Relaxed structures: I41md NbP(001) on Fd-3m LiZn(100)

8 cells of NbP(001) on 5 of LiZn(100), with [110] along [01-3]; the film is strained by +1.9% and +1.9% in the plane and −1.7% along its normal. The learned potential PET-MAD placed the film on the substrate, for up to three pairs of terminations. DFT then relaxed up to 6 Å on each side of the interface, with the rest of the substrate held and the rest of the film rigid, and the same atoms of each slab alone.

The interface (40 Li, 40 Nb, 40 P and 40 Zn atoms), relaxed in r2SCAN+rVV10:
160
Lattice="4.2967 8.5933 0 -8.5933 4.2967 0 0 0 38.4" pbc="T T F"
Li -6.447 4.3 6.788
Li -2.151 4.3 6.788
Li 2.146 4.3 6.788
Li -2.151 8.596 6.788
Li 2.146 8.596 6.788
Zn -0.006 2.149 7.228
Zn -4.303 6.446 7.228
Zn -0.006 6.446 7.228
Zn -4.303 10.742 7.228
Zn -0.006 10.742 7.228
Zn -0.002 0.001 8.528
Zn -4.298 4.298 8.528
Zn -0.001 4.298 8.528
Zn -4.298 8.595 8.528
Zn -0.002 8.595 8.528
Li -2.151 2.151 8.624
Li -6.447 6.447 8.624
Li -2.151 6.447 8.624
Li 2.146 6.447 8.624
Li -2.151 10.744 8.624
Zn -6.445 4.298 10.046
Zn -2.148 4.298 10.046
Zn 2.148 4.298 10.046
Zn -2.148 8.595 10.046
Zn 2.148 8.595 10.046
Li -4.297 2.149 10.129
Li 0 2.149 10.129
Li -4.297 6.446 10.129
Li 0 6.446 10.129
Li -4.297 10.742 10.129
Zn -2.149 2.148 11.564
Li -8.592 4.297 11.558
Li -4.296 4.297 11.558
Li 0.001 4.297 11.558
Zn -6.446 6.445 11.564
Zn -2.149 6.445 11.564
Zn 2.147 6.445 11.564
Li -4.296 8.593 11.558
Li 0.001 8.593 11.558
Zn -2.149 10.742 11.564
Zn -4.297 2.199 13.048
Li -2.153 4.218 13.039
Li -6.409 4.271 13.047
Li -2.239 8.517 13.025
Zn -0.062 2.129 13.084
Li 2.12 4.422 13.06
Zn -4.17 6.413 13.091
Zn 0.049 6.438 13.05
Li 2.179 8.621 13.054
Zn -4.37 10.747 13.062
Li -6.337 6.5 14.37
Zn -0.116 8.65 14.437
Zn -0.065 4.306 14.535
Li -2.217 10.671 14.516
Zn -4.328 8.674 14.585
Zn -4.137 4.252 14.697
Li -1.899 6.233 14.729
Zn -4.281 12.751 14.654
Li -2.397 2.041 14.89
Li 2.095 6.714 14.898
Li 0.094 2.11 15.796
Zn -6.332 4.419 15.809
Zn 2.081 4.205 15.852
Zn -2.175 8.431 15.99
Li -4.116 6.607 16.125
Li -4.169 10.623 16.48
Zn -2.144 4.224 16.553
Li -0.652 10.91 16.565
Li 0.263 5.625 16.788
Zn 2.889 8.903 16.824
Li 0.29 8.364 16.917
Zn -6.399 6.43 17.215
Zn -1.8 6.461 17.804
Zn -2.843 2.123 17.948
Li -4.375 4.866 17.933
Li -0.127 3.058 18.028
Li -7.592 4.051 17.984
Zn 2.281 6.877 18.042
Li -5.169 8.547 18.004
Zn -2.346 9.541 18.142
Nb -1.113 0.806 19.684
Nb -5.393 2.907 19.73
Nb -2.166 4.114 19.693
Nb 1.011 5.167 19.723
Nb -0.03 8.366 19.654
Nb -6.457 6.227 19.764
Nb -3.325 7.291 19.788
Nb -4.306 10.511 19.813
P -3.223 1.909 20.543
P -0.05 2.986 20.509
P -7.53 4.062 20.524
P -4.332 5.085 20.524
P -1.125 6.256 20.547
P 2.101 7.302 20.577
P -5.448 8.4 20.559
P -2.158 9.386 20.615
Nb -1.638 2.451 22.441
Nb 1.56 3.532 22.465
Nb -5.936 4.582 22.458
Nb -2.725 5.677 22.451
Nb 0.496 6.749 22.463
Nb 3.736 7.816 22.461
Nb -3.803 8.89 22.48
Nb -0.554 9.965 22.468
P 0.508 1.373 23.37
P -3.783 3.525 23.377
P -0.58 4.598 23.375
P 2.643 5.674 23.385
P -4.88 6.74 23.374
P -1.647 7.817 23.387
P 1.592 8.897 23.379
P -2.714 11.039 23.384
Nb -3.256 1.911 25.265
Nb -0.034 2.985 25.265
Nb -7.553 4.059 25.265
Nb -4.33 5.133 25.265
Nb -1.108 6.208 25.265
Nb 2.115 7.282 25.265
Nb -5.404 8.356 25.265
Nb -2.182 9.43 25.265
P -1.108 0.838 26.176
P -5.404 2.986 26.176
P -2.182 4.061 26.176
P 1.041 5.135 26.176
P -6.479 6.209 26.176
P -3.256 7.283 26.176
P -0.034 8.357 26.176
P -4.33 10.506 26.176
Nb 0.5 1.381 28.051
Nb -3.797 3.529 28.051
Nb -0.574 4.603 28.051
Nb 2.648 5.677 28.051
Nb -4.871 6.752 28.051
Nb -1.648 7.826 28.051
Nb 1.574 8.9 28.051
Nb -2.723 11.048 28.051
P -1.65 2.455 28.988
P 1.573 3.529 28.988
P -5.947 4.603 28.988
P -2.724 5.677 28.988
P 0.498 6.751 28.988
P 3.721 7.825 28.988
P -3.798 8.9 28.988
P -0.576 9.974 28.988
Nb -1.116 0.847 30.92
Nb -5.412 2.995 30.92
Nb -2.19 4.069 30.92
Nb 1.033 5.143 30.92
Nb -6.487 6.218 30.92
Nb -3.264 7.292 30.92
Nb -0.042 8.366 30.92
Nb -4.338 10.514 30.92
P -3.263 1.918 31.76
P -0.041 2.992 31.76
P -7.56 4.066 31.76
P -4.338 5.141 31.76
P -1.115 6.215 31.76
P 2.107 7.289 31.76
P -5.412 8.363 31.76
P -2.189 9.437 31.76

The strained slab of I41md NbP(001) alone (40 Nb and 40 P atoms), relaxed in r2SCAN+rVV10:
80
Lattice="4.2967 8.5933 0 -8.5933 4.2967 0 0 0 25.6" pbc="T T F"
Nb -1.089 0.819 6.728
Nb -5.385 2.967 6.728
Nb -2.163 4.042 6.728
Nb 1.06 5.116 6.728
Nb -6.46 6.19 6.728
Nb -3.237 7.264 6.728
Nb -0.014 8.338 6.728
Nb -4.311 10.486 6.728
P -3.237 1.893 7.505
P -0.015 2.967 7.505
P -7.534 4.041 7.505
P -4.311 5.116 7.505
P -1.089 6.19 7.505
P 2.134 7.264 7.505
P -5.385 8.338 7.505
P -2.163 9.412 7.505
Nb -1.626 2.43 9.408
Nb 1.597 3.505 9.408
Nb -5.923 4.579 9.408
Nb -2.7 5.653 9.408
Nb 0.523 6.727 9.408
Nb 3.745 7.801 9.408
Nb -3.774 8.876 9.408
Nb -0.552 9.95 9.408
P 0.523 1.356 10.333
P -3.774 3.505 10.333
P -0.552 4.579 10.333
P 2.671 5.653 10.333
P -4.848 6.727 10.333
P -1.626 7.801 10.333
P 1.597 8.876 10.333
P -2.7 11.024 10.333
Nb -3.237 1.893 12.219
Nb -0.015 2.967 12.219
Nb -7.534 4.042 12.219
Nb -4.311 5.116 12.219
Nb -1.089 6.19 12.219
Nb 2.134 7.264 12.219
Nb -5.386 8.338 12.219
Nb -2.163 9.412 12.219
P -1.089 0.821 13.13
P -5.385 2.969 13.13
P -2.163 4.043 13.13
P 1.06 5.117 13.13
P -6.46 6.191 13.13
P -3.237 7.266 13.13
P -0.015 8.34 13.13
P -4.311 10.488 13.13
Nb 0.519 1.363 15.005
Nb -3.778 3.511 15.005
Nb -0.555 4.586 15.005
Nb 2.667 5.66 15.005
Nb -4.852 6.734 15.005
Nb -1.629 7.808 15.005
Nb 1.593 8.882 15.005
Nb -2.704 11.031 15.005
P -1.631 2.437 15.942
P 1.591 3.511 15.942
P -5.928 4.585 15.942
P -2.705 5.66 15.942
P 0.517 6.734 15.942
P 3.74 7.808 15.942
P -3.779 8.882 15.942
P -0.557 9.956 15.942
Nb -1.097 0.829 17.873
Nb -5.393 2.977 17.873
Nb -2.171 4.051 17.873
Nb 1.052 5.126 17.873
Nb -6.468 6.2 17.873
Nb -3.245 7.274 17.873
Nb -0.023 8.348 17.873
Nb -4.319 10.497 17.873
P -3.244 1.901 18.713
P -0.022 2.975 18.713
P -7.541 4.049 18.713
P -4.319 5.123 18.713
P -1.096 6.197 18.713
P 2.126 7.271 18.713
P -5.393 8.346 18.713
P -2.17 9.42 18.713
